Relaxed structures from a DFT study of interstitial Na at the coherent twin boundary on (111) in CdTe (F-43m)

They can include metastable forms and reference structures, such as a clean host or a free molecule. Learned potentials proposed many of the starting structures, and made any amorphous part.

A guest at one site (Cd120NaTe120, charge +1), relaxed in r2SCAN:
241
Lattice="13.9106 -8.0313 0 0 16.0625 0 0 0 37.8799" pbc="T T T"
Cd 11.539 -4.019 0.004
Cd 0.004 0.004 0
Cd 9.267 0.003 -0.001
Cd 13.888 0.048 0.004
Cd 11.645 4.012 0.004
Cd 4.636 8.025 0
Cd 9.296 8.079 0.004
Cd 2.288 12.004 0.005
Cd 6.984 12.004 0.003
Na 4.636 2.677 0.936
Te 6.953 -4.012 2.833
Te 11.595 -4.015 2.833
Te 4.636 0.026 2.807
Te 9.276 -0.001 2.83
Te 2.339 4.004 2.807
Te 6.931 4.003 2.807
Te 11.587 4.016 2.833
Te 0.001 8.03 2.833
Te 4.636 8.036 2.83
Te 9.271 8.029 2.834
Te 13.906 8.03 2.83
Te 2.318 12.05 2.834
Cd 9.273 -5.353 3.792
Cd 13.908 -5.363 3.781
Cd 6.962 -1.336 3.781
Cd 11.595 -1.339 3.793
Cd 9.273 2.669 3.781
Cd 13.908 2.678 3.793
Cd 2.324 6.699 3.781
Cd 6.947 6.698 3.781
Cd 11.587 6.691 3.794
Cd 4.636 10.714 3.794
Cd 2.309 14.727 3.781
Cd 4.634 2.677 4.013
Te 9.272 -5.353 6.62
Te 2.323 -1.34 6.611
Te 6.948 -1.34 6.611
Te 11.588 -1.335 6.621
Te -0.001 2.686 6.611
Te 9.272 2.686 6.611
Te 13.909 2.678 6.62
Te 2.311 6.69 6.611
Te 6.96 6.69 6.611
Te 11.594 6.696 6.621
Te 4.635 10.706 6.621
Te 4.635 2.679 6.763
Cd 11.591 -6.688 7.577
Cd 9.27 -2.676 7.577
Cd 13.903 -2.672 7.587
Cd 2.27 1.313 7.611
Cd 7 1.313 7.611
Cd 11.59 1.343 7.577
Cd 4.635 5.409 7.612
Cd 9.278 5.359 7.587
Cd 2.315 9.369 7.576
Cd 6.956 9.369 7.576
Cd 0.001 13.386 7.577
Cd 4.636 13.38 7.587
Te 11.591 -6.69 10.412
Te 4.635 -2.676 10.419
Te 9.271 -2.675 10.412
Te 13.908 -2.675 10.419
Te 2.309 1.336 10.438
Te 6.961 1.336 10.438
Te 11.589 1.341 10.412
Te 4.635 5.365 10.438
Te 9.272 5.356 10.419
Te 2.316 9.371 10.411
Te 6.954 9.371 10.411
Te -0.001 13.387 10.412
Cd 9.271 -5.353 11.365
Cd 13.9 -5.35 11.38
Cd 6.955 -1.346 11.38
Cd 11.587 -1.335 11.367
Cd 4.635 2.679 11.37
Cd 9.28 2.681 11.38
Cd 13.908 2.679 11.365
Cd 2.309 6.701 11.38
Cd 6.96 6.701 11.38
Cd 11.592 6.696 11.367
Cd 4.635 10.707 11.367
Cd 2.314 14.717 11.38
Te 9.272 -5.352 14.197
Te 13.906 -5.351 14.208
Te 6.954 -1.339 14.208
Te 11.589 -1.336 14.199
Te 4.635 2.679 14.202
Te 9.274 2.68 14.209
Te 13.908 2.679 14.197
Te 2.314 6.696 14.208
Te 6.956 6.696 14.209
Te 11.591 6.695 14.199
Te 4.635 10.709 14.199
Te 2.316 14.723 14.208
Cd 13.908 -8.03 15.152
Cd 11.586 -4.012 15.151
Cd 4.635 0.002 15.151
Cd 9.272 0.001 15.152
Cd 13.905 0.004 15.151
Cd 2.317 4.017 15.151
Cd 6.953 4.017 15.151
Cd 11.594 4.02 15.151
Cd 4.635 8.034 15.152
Cd 9.275 8.035 15.151
Cd 2.316 12.044 15.151
Cd 6.953 12.044 15.151
Te 13.909 -8.03 17.987
Te 6.954 -4.016 17.986
Te 11.589 -4.014 17.986
Te 4.635 0.002 17.986
Te 9.272 0.001 17.987
Te 13.908 0.003 17.986
Te 2.317 4.017 17.986
Te 6.954 4.017 17.986
Te 11.592 4.018 17.986
Te 4.635 8.033 17.987
Te 9.273 8.034 17.986
Te 2.316 12.047 17.986
Cd 11.591 -6.691 18.931
Cd 4.635 -2.677 18.927
Cd 9.271 -2.676 18.931
Cd 13.908 -2.675 18.927
Cd 2.317 1.34 18.93
Cd 6.954 1.34 18.93
Cd 11.59 1.341 18.931
Cd 4.635 5.356 18.93
Cd 9.273 5.356 18.927
Cd 2.317 9.371 18.931
Cd 6.954 9.371 18.931
Cd -0.001 13.387 18.931
Te 11.591 -6.692 21.77
Te 4.636 -2.677 21.766
Te 9.273 -2.676 21.77
Te 13.909 -2.676 21.766
Te 2.318 1.34 21.768
Te 6.954 1.34 21.769
Te 11.592 1.34 21.77
Te 4.636 5.355 21.768
Te 9.274 5.356 21.766
Te 2.318 9.371 21.77
Te 6.955 9.371 21.77
Te -0.001 13.387 21.77
Cd 9.273 -5.353 22.709
Cd 2.319 -1.338 22.705
Cd 6.954 -1.338 22.705
Cd 11.592 -1.338 22.709
Cd -0.001 2.679 22.706
Cd 4.636 2.678 22.708
Cd 9.273 2.679 22.706
Cd 2.317 6.693 22.705
Cd 6.956 6.693 22.706
Cd 11.591 6.694 22.709
Cd -0.001 10.71 22.709
Cd 4.636 10.71 22.709
Te 2.32 -1.339 25.548
Te 6.954 -1.339 25.548
Te 0 2.679 25.548
Te 9.274 2.68 25.548
Te 2.317 6.692 25.548
Te 6.957 6.692 25.548
Te 9.274 -5.354 25.552
Te 11.593 -1.338 25.552
Te 4.637 2.678 25.551
Te 11.591 6.693 25.552
Te 0 10.709 25.552
Te 4.637 10.71 25.552
Cd 6.956 -4.014 26.492
Cd 11.592 -4.016 26.492
Cd 0.002 0.001 26.482
Cd 4.637 0 26.489
Cd 9.272 0.001 26.482
Cd 2.319 4.016 26.489
Cd 6.955 4.016 26.489
Cd 11.592 4.015 26.492
Cd 0.001 8.032 26.492
Cd 4.637 8.03 26.481
Cd 9.273 8.032 26.492
Cd 2.318 12.048 26.492
Te 6.956 -4.012 29.344
Te 11.594 -4.018 29.344
Te 0.004 0.002 29.334
Te 4.637 -0.001 29.342
Te 9.27 0.002 29.333
Te 2.318 4.016 29.342
Te 6.956 4.016 29.342
Te 11.59 4.014 29.345
Te 0.003 8.031 29.344
Te 4.637 8.027 29.333
Te 9.271 8.031 29.345
Te 2.318 12.05 29.344
Cd 9.274 -5.354 30.274
Cd 2.317 -1.335 30.277
Cd 6.957 -1.334 30.276
Cd 11.588 -1.336 30.261
Cd 0.003 2.674 30.276
Cd 4.637 2.677 30.266
Cd 9.271 2.674 30.277
Cd 2.323 6.692 30.276
Cd 6.951 6.692 30.277
Cd 11.597 6.696 30.262
Cd 0 10.709 30.274
Cd 4.637 10.703 30.262
Te 9.274 -5.354 33.125
Te 2.315 -1.331 33.129
Te 6.959 -1.331 33.129
Te 11.576 -1.329 33.109
Te 0.005 2.671 33.128
Te 4.637 2.677 33.121
Te 9.268 2.671 33.129
Te 2.327 6.692 33.129
Te 6.947 6.692 33.129
Te 11.609 6.702 33.11
Te 0 10.708 33.125
Te 4.637 10.689 33.11
Cd 13.899 -2.67 34.001
Cd 9.285 5.361 34.001
Cd 4.637 13.373 34
Cd 11.589 -6.689 34.062
Cd 9.273 -2.681 34.062
Cd 2.327 1.344 34.066
Cd 6.946 1.343 34.066
Cd 11.595 1.342 34.063
Cd 4.637 5.344 34.066
Cd 2.314 9.371 34.062
Cd 6.96 9.371 34.062
Cd 0.001 13.381 34.062
Te 11.614 -6.677 36.91
Te 9.248 -2.664 36.91
Te 13.791 -2.608 36.86
Te 2.344 1.354 36.936
Te 6.928 1.355 36.936
Te 11.568 1.354 36.911
Te 4.636 5.324 36.936
Te 9.392 5.423 36.86
Te 2.316 9.343 36.91
Te 6.956 9.342 36.91
Te 4.636 13.249 36.859
Te 0.024 13.399 36.91
Cd 4.637 -0.22 37.789
Cd 2.126 4.126 37.789
Cd 7.146 4.128 37.79

A guest at one site (Cd120NaTe120, charge +1), relaxed in r2SCAN:
241
Lattice="13.9106 -8.0313 0 0 16.0625 0 0 0 37.8799" pbc="T T T"
Te 13.909 -8.03 2.828
Te 6.953 -4.015 2.829
Te 11.59 -4.015 2.828
Te 4.636 0 2.826
Te 9.272 0.001 2.829
Te 13.909 0.002 2.826
Te 2.316 4.017 2.828
Te 6.954 4.017 2.829
Te 11.59 4.016 2.829
Te 4.635 8.032 2.829
Te 9.271 8.032 2.826
Te 2.317 12.048 2.829
Cd 9.272 -5.354 3.766
Cd 13.909 -5.353 3.768
Cd 2.317 -1.337 3.766
Cd 6.953 -1.337 3.769
Cd 11.591 -1.337 3.766
Cd 4.635 2.677 3.766
Cd 9.272 2.678 3.769
Cd 13.909 2.678 3.769
Cd 2.316 6.694 3.766
Cd 6.954 6.694 3.769
Cd 11.589 6.694 3.766
Cd 4.635 10.709 3.769
Te 9.272 -5.354 6.608
Te 13.908 -5.352 6.611
Te 2.318 -1.336 6.608
Te 6.952 -1.336 6.612
Te 11.592 -1.336 6.608
Te 4.635 2.677 6.608
Te 9.272 2.679 6.612
Te 13.908 2.678 6.612
Te 2.315 6.696 6.608
Te 6.954 6.695 6.612
Te 11.588 6.696 6.608
Te 4.635 10.71 6.612
Cd 11.59 -6.691 7.55
Cd 9.273 -2.676 7.542
Cd 13.908 -2.675 7.55
Cd 2.316 1.341 7.55
Cd 4.633 5.355 7.542
Cd 13.908 5.358 7.542
Cd 4.634 -2.675 7.553
Cd 6.953 1.342 7.552
Cd 11.589 1.34 7.553
Cd 9.272 5.356 7.553
Cd 2.317 9.371 7.553
Cd 6.953 9.373 7.553
Te 11.59 -6.69 10.403
Te 4.632 -2.673 10.405
Te 9.276 -2.676 10.394
Te 13.909 -2.673 10.403
Te 2.318 1.341 10.403
Te 6.951 1.343 10.405
Te 11.59 1.338 10.405
Te 4.632 5.355 10.394
Te 9.275 5.358 10.405
Te 13.909 5.361 10.394
Te 2.318 9.369 10.405
Te 6.956 9.375 10.405
Cd 13.909 -5.351 11.326
Cd 9.275 -5.348 11.337
Cd 2.313 -1.335 11.337
Cd 6.958 -1.339 11.322
Cd 11.589 -1.34 11.337
Cd 4.633 2.683 11.337
Cd 9.272 2.68 11.335
Cd 13.909 2.685 11.323
Cd 2.319 6.691 11.337
Cd 6.949 6.693 11.323
Cd 11.595 6.696 11.337
Cd 4.635 10.711 11.335
Te 9.278 -5.345 14.189
Te 2.31 -1.335 14.189
Te 6.972 -1.346 14.17
Te 11.589 -1.343 14.189
Te 0 2.68 14.181
Te 4.632 2.686 14.189
Te 9.273 2.68 14.185
Te 2.321 6.688 14.189
Te 6.938 6.686 14.171
Te 11.6 6.696 14.189
Te -0.001 10.731 14.171
Te 4.636 10.711 14.186
Cd 11.601 -4.018 15.125
Cd -0.001 0.013 15.125
Cd 4.648 -0.004 15.061
Cd 9.274 0.007 15.123
Cd 2.309 4.013 15.126
Cd 6.958 4.015 15.123
Cd 11.587 4.017 15.123
Cd -0.001 8.047 15.061
Cd 4.635 8.039 15.123
Cd 9.262 8.027 15.061
Cd 2.322 12.048 15.123
Cd 6.952 12.047 15.123
Te 4.756 -0.066 17.92
Te 9.156 7.965 17.92
Te 0.001 8.171 17.92
Te 6.98 -4.029 17.971
Te 11.62 -4.029 17.995
Te 0.001 0.033 17.995
Te 9.299 -0.01 17.971
Te 2.293 4.002 17.995
Te 6.933 4.002 17.971
Te 11.591 4.046 17.971
Te 4.613 8.021 17.971
Te 2.321 12.077 17.971
Cd 2.511 1.23 18.849
Cd 0.001 5.577 18.849
Cd 11.402 9.262 18.849
Cd 9.28 -2.678 18.94
Cd 7.008 1.344 18.944
Cd 11.563 1.384 18.944
Cd 9.252 5.309 18.944
Cd 4.632 5.353 18.939
Cd 2.349 9.416 18.944
Cd 6.904 9.376 18.944
Cd 4.661 13.341 18.944
Cd 0.001 13.394 18.94
Na 0.001 2.679 19.876
Te 11.616 -6.679 21.747
Te 2.299 1.352 21.747
Te 0.002 5.33 21.747
Te 4.637 -2.674 21.773
Te 9.272 -2.674 21.77
Te 6.954 1.34 21.773
Te 11.595 1.337 21.773
Te 4.643 5.357 21.77
Te 9.277 5.358 21.773
Te 2.319 9.368 21.773
Te 6.96 9.371 21.773
Te 0.002 13.382 21.77
Cd 9.274 -5.345 22.721
Cd 6.953 -1.335 22.733
Cd 11.586 -1.34 22.721
Cd 4.641 2.687 22.72
Cd 9.276 2.678 22.732
Cd 2.329 6.691 22.721
Cd 6.961 6.696 22.733
Cd 11.6 6.688 22.721
Cd 0.002 10.705 22.733
Cd 4.639 10.709 22.732
Cd 2.314 14.719 22.72
Cd 0.002 2.678 22.952
Te 2.326 -1.335 25.55
Te 6.96 -1.34 25.561
Te 11.601 -1.336 25.55
Te 4.638 2.67 25.55
Te 9.276 2.677 25.559
Te 2.314 6.696 25.55
Te 6.954 6.691 25.561
Te 11.588 6.696 25.55
Te 0.002 10.712 25.561
Te 4.639 10.708 25.559
Te 9.276 10.701 25.55
Te 0.002 2.677 25.702
Cd 6.958 -4.019 26.516
Cd 4.645 -0.004 26.526
Cd 9.279 0 26.516
Cd 6.956 4.012 26.516
Cd 11.592 4.018 26.516
Cd 0.002 8.038 26.527
Cd 4.636 8.032 26.516
Cd 9.27 8.028 26.527
Cd 2.322 12.049 26.515
Cd 11.548 -3.989 26.551
Cd 2.367 4.042 26.551
Cd 0.002 16.009 26.55
Te 6.957 -4.018 29.351
Te 11.586 -4.012 29.377
Te 4.639 -0.001 29.358
Te 9.276 -0.001 29.351
Te 2.328 4.019 29.377
Te 6.956 4.014 29.351
Te 11.593 4.016 29.351
Te 0.002 8.03 29.358
Te 4.637 8.03 29.351
Te 9.275 8.03 29.358
Te 2.321 12.047 29.351
Te 0.002 16.053 29.377
Cd 6.959 -1.341 30.306
Cd 11.592 -1.331 30.319
Cd 0.002 2.676 30.309
Cd 4.647 2.673 30.319
Cd 9.275 2.676 30.304
Cd 2.322 6.7 30.319
Cd 6.954 6.69 30.306
Cd 11.587 6.686 30.319
Cd 0.002 10.71 30.306
Cd 4.638 10.707 30.304
Cd 9.267 10.705 30.319
Cd 2.327 14.717 30.319
Te 2.321 -1.341 33.147
Te 6.957 -1.34 33.138
Te 11.592 -1.337 33.148
Te 0.001 2.676 33.141
Te 4.64 2.675 33.148
Te 9.274 2.676 33.136
Te 2.319 6.694 33.148
Te 6.955 6.691 33.138
Te 11.59 6.69 33.148
Te 0.001 10.709 33.138
Te 4.637 10.707 33.136
Te 9.272 10.706 33.148
Cd 11.593 -6.694 34.09
Cd 4.641 -2.68 34.09
Cd 9.273 -2.678 34.091
Cd 2.319 1.338 34.09
Cd 6.96 1.335 34.09
Cd 11.593 1.342 34.09
Cd 0.001 5.353 34.09
Cd 4.638 5.354 34.091
Cd 9.27 5.351 34.09
Cd 2.319 9.373 34.09
Cd 6.952 9.367 34.09
Cd 0.001 13.383 34.091
Te 11.591 -6.693 36.926
Te 4.637 -2.678 36.925
Te 9.273 -2.677 36.926
Te 2.318 1.338 36.925
Te 6.956 1.338 36.925
Te 11.591 1.34 36.925
Te -0.001 5.354 36.926
Te 4.636 5.354 36.926
Te 9.272 5.353 36.925
Te 2.318 9.371 36.925
Te 6.953 9.369 36.925
Te -0.001 13.385 36.926
Cd 6.955 -4.016 37.87
Cd 11.591 -4.016 37.869
Cd -0.001 0 37.869
Cd 4.637 -0.001 37.866
Cd 9.274 0 37.87
Cd 2.318 4.015 37.869
Cd 6.954 4.015 37.87
Cd 11.591 4.016 37.87
Cd -0.001 8.032 37.866
Cd 4.635 8.031 37.87
Cd 9.272 8.031 37.866
Cd 2.318 12.047 37.87

A guest at one site (Cd120NaTe120, charge +1), relaxed in r2SCAN:
241
Lattice="13.9106 -8.0313 0 0 16.0625 0 0 0 37.8799" pbc="T T T"
Te 6.959 -3.998 2.829
Te 11.577 -4.001 2.806
Te 0.009 -0.002 2.829
Te 4.637 0.006 2.826
Te 9.265 -0.002 2.829
Te 2.33 4.019 2.829
Te 6.944 4.019 2.829
Te 11.607 4.031 2.806
Te 0 8.037 2.822
Te 4.637 8.02 2.807
Te 9.274 8.037 2.822
Te 2.315 12.065 2.829
Cd 13.901 -5.342 3.698
Cd 9.284 2.689 3.698
Cd 4.637 10.703 3.698
Cd 9.273 -5.351 3.757
Cd 2.33 -1.326 3.779
Cd 6.945 -1.326 3.779
Cd 11.594 -1.329 3.757
Cd 4.637 2.671 3.779
Cd 2.315 6.699 3.758
Cd 6.959 6.699 3.758
Cd 11.59 6.702 3.757
Cd 0.002 10.711 3.757
Te 9.25 -5.332 6.606
Te 13.806 -5.286 6.556
Te 11.568 -1.318 6.606
Te 9.38 2.745 6.556
Te 2.32 6.671 6.606
Te 6.955 6.671 6.606
Te 11.618 6.714 6.606
Te 4.637 10.594 6.556
Te 0.025 10.73 6.606
Te 2.356 -1.31 6.65
Te 6.919 -1.31 6.65
Te 4.637 2.642 6.651
Cd 2.144 1.447 7.502
Cd 7.131 1.447 7.502
Cd 4.637 13.19 7.502
Cd 9.261 -2.662 7.575
Cd 13.888 -2.629 7.57
Cd 11.64 1.345 7.57
Cd 4.637 5.346 7.576
Cd 9.297 5.403 7.57
Cd 2.295 9.337 7.57
Cd 6.98 9.337 7.57
Cd 11.546 9.376 7.57
Cd 0.014 13.4 7.575
Na 4.638 0.007 8.803
Te 9.286 -2.677 10.415
Te 11.598 1.339 10.409
Te 2.298 1.358 10.401
Te 6.977 1.358 10.401
Te 0.005 5.369 10.409
Te 4.638 5.375 10.415
Te 9.271 5.369 10.409
Te 13.9 5.355 10.415
Te 2.31 9.376 10.409
Te 6.965 9.376 10.409
Te 11.588 9.37 10.409
Te 4.638 13.368 10.401
Cd 9.278 -5.35 11.382
Cd 13.857 -5.316 11.391
Cd 6.989 -1.351 11.391
Cd 11.598 -1.333 11.382
Cd 4.638 2.722 11.391
Cd 9.329 2.716 11.391
Cd 13.908 2.681 11.382
Cd 2.318 6.704 11.382
Cd 6.958 6.704 11.382
Cd 11.588 6.699 11.382
Cd 4.638 10.652 11.391
Cd 2.287 14.712 11.391
Te 9.279 -5.35 14.208
Te 2.321 -1.331 14.207
Te 6.954 -1.331 14.207
Te 11.597 -1.336 14.208
Te 0.007 2.68 14.209
Te 4.638 2.681 14.207
Te 9.269 2.68 14.209
Te 13.907 2.681 14.208
Te 2.32 6.703 14.208
Te 6.956 6.703 14.208
Te 11.59 6.696 14.208
Te 4.638 10.721 14.209
Cd 6.964 -4.012 15.163
Cd 11.596 -4.011 15.166
Cd 4.638 0.006 15.168
Cd 9.281 0 15.163
Cd 2.321 4.03 15.163
Cd 6.955 4.03 15.163
Cd 11.591 4.02 15.166
Cd 0.001 8.037 15.168
Cd 4.638 8.04 15.166
Cd 9.275 8.037 15.168
Cd 13.905 8.032 15.163
Cd 2.311 12.05 15.163
Te 6.956 -4.009 17.99
Te 11.595 -4.011 17.993
Te 0.001 0.005 17.99
Te 4.637 0.006 17.993
Te 9.274 0.005 17.991
Te 2.32 4.021 17.991
Te 6.955 4.021 17.99
Te 11.591 4.02 17.993
Te 0.001 8.037 17.995
Te 4.637 8.039 17.993
Te 9.274 8.037 17.995
Te 2.319 12.053 17.99
Cd 11.593 -6.688 18.946
Cd 4.637 -2.673 18.945
Cd 9.276 -2.672 18.944
Cd 2.318 1.345 18.945
Cd 6.957 1.345 18.945
Cd 11.592 1.343 18.946
Cd 0.002 5.36 18.946
Cd 4.637 5.362 18.944
Cd 9.273 5.359 18.946
Cd 2.318 9.377 18.946
Cd 6.956 9.377 18.946
Cd -0.001 13.39 18.944
Te 11.593 -6.688 21.777
Te 4.637 -2.671 21.776
Te 9.274 -2.672 21.775
Te 2.318 1.344 21.776
Te 6.955 1.344 21.776
Te 11.591 1.344 21.777
Te 0.001 5.359 21.777
Te 4.637 5.36 21.775
Te 9.273 5.359 21.777
Te 2.318 9.376 21.777
Te 6.955 9.376 21.777
Te -0.001 13.391 21.775
Cd 9.274 -5.349 22.725
Cd 2.318 -1.333 22.724
Cd 6.956 -1.333 22.724
Cd 11.592 -1.334 22.725
Cd 0 2.682 22.726
Cd 4.637 2.683 22.724
Cd 9.273 2.682 22.726
Cd 2.319 6.699 22.725
Cd 6.955 6.699 22.725
Cd 11.592 6.698 22.725
Cd -0.001 10.714 22.725
Cd 4.637 10.714 22.725
Te 9.273 -5.348 25.56
Te 2.317 -1.333 25.559
Te 6.955 -1.333 25.559
Te 11.591 -1.334 25.56
Te 0 2.682 25.56
Te 4.636 2.683 25.559
Te 9.273 2.682 25.56
Te 2.318 6.698 25.56
Te 6.954 6.698 25.56
Te 11.592 6.698 25.56
Te -0.001 10.714 25.56
Te 4.636 10.714 25.56
Cd 6.955 -4.01 26.509
Cd 11.592 -4.011 26.509
Cd -0.001 0.005 26.509
Cd 4.636 0.005 26.505
Cd 9.273 0.005 26.509
Cd 2.318 4.021 26.509
Cd 6.954 4.021 26.509
Cd 11.591 4.021 26.509
Cd -0.001 8.037 26.507
Cd 4.636 8.037 26.509
Cd 9.273 8.037 26.507
Cd 2.317 12.052 26.509
Te 4.636 0.006 29.349
Te 13.909 -8.026 29.353
Te 6.955 -4.01 29.353
Te 11.591 -4.01 29.353
Te 9.273 0.005 29.353
Te 2.317 4.022 29.353
Te 6.954 4.022 29.353
Te 11.591 4.021 29.353
Te -0.001 8.037 29.351
Te 4.636 8.037 29.353
Te 9.273 8.037 29.351
Te 2.317 12.052 29.353
Cd 9.273 -5.349 30.293
Cd 2.318 -1.332 30.291
Cd 6.954 -1.332 30.291
Cd 11.592 -1.333 30.293
Cd -0.001 2.682 30.294
Cd 4.636 2.682 30.291
Cd 9.272 2.682 30.294
Cd 13.909 2.682 30.293
Cd 2.317 6.699 30.293
Cd 6.955 6.699 30.293
Cd 11.59 6.698 30.293
Cd 4.636 10.714 30.294
Te 9.275 -5.35 33.136
Te 2.32 -1.332 33.134
Te 6.952 -1.332 33.134
Te 11.594 -1.334 33.136
Te -0.001 2.683 33.137
Te 4.636 2.681 33.134
Te 9.273 2.683 33.137
Te 13.908 2.681 33.136
Te 2.317 6.701 33.136
Te 6.955 6.701 33.136
Te 11.589 6.697 33.136
Te 4.636 10.714 33.137
Cd 11.593 -6.689 34.074
Cd 4.636 -2.672 34.072
Cd 9.272 -2.671 34.063
Cd 2.318 1.344 34.072
Cd 6.955 1.344 34.072
Cd 11.59 1.342 34.074
Cd 0.002 5.359 34.074
Cd 4.636 5.359 34.063
Cd 9.27 5.359 34.074
Cd 2.317 9.378 34.074
Cd 6.955 9.378 34.074
Cd 0 13.392 34.063
Te 11.595 -6.69 36.922
Te 4.636 -2.671 36.921
Te 9.27 -2.67 36.91
Te 2.318 1.344 36.921
Te 6.955 1.344 36.921
Te 11.588 1.341 36.922
Te 0.004 5.358 36.922
Te 4.636 5.357 36.91
Te 9.269 5.358 36.922
Te 2.317 9.38 36.922
Te 6.956 9.38 36.922
Te 0.002 13.393 36.91
Cd 11.588 -4.008 37.838
Cd 4.637 0.006 37.849
Cd 11.596 4.024 37.838
Cd 4.637 8.033 37.838
Cd 6.957 -4.004 37.856
Cd 0.004 0.001 37.856
Cd 9.269 0.001 37.856
Cd 2.324 4.02 37.856
Cd 6.949 4.02 37.856
Cd 0 8.037 37.851
Cd 9.273 8.037 37.851
Cd 2.316 12.059 37.856
